Relaxed structures from a DFT study of gaseous SiH3I; name: iodosilane

They can include metastable forms and fragments. An ion may have rearranged or come apart. Learned potentials proposed many of the starting structures.

The cation of SiH3I (3 H, 1 I and 1 Si atoms, charge +1, doublet), relaxed in ωB97X-D3(BJ):
5
pbc="F F F"
Si -0.159 0.005 -0.314
H -0.171 -1.404 -0.725
H -1.419 0.539 0.233
H 0.655 0.934 -1.107
I 1.094 -0.073 1.913

The anion of SiH3I (3 H, 1 I and 1 Si atoms, charge -1, doublet), relaxed in ωB97X-D3(BJ):
5
pbc="F F F"
Si 0.076 0.182 -0.298
H -0.073 -1.268 -0.644
H -1.273 0.621 0.186
H 0.153 0.838 -1.681
I 1.117 -0.373 2.436
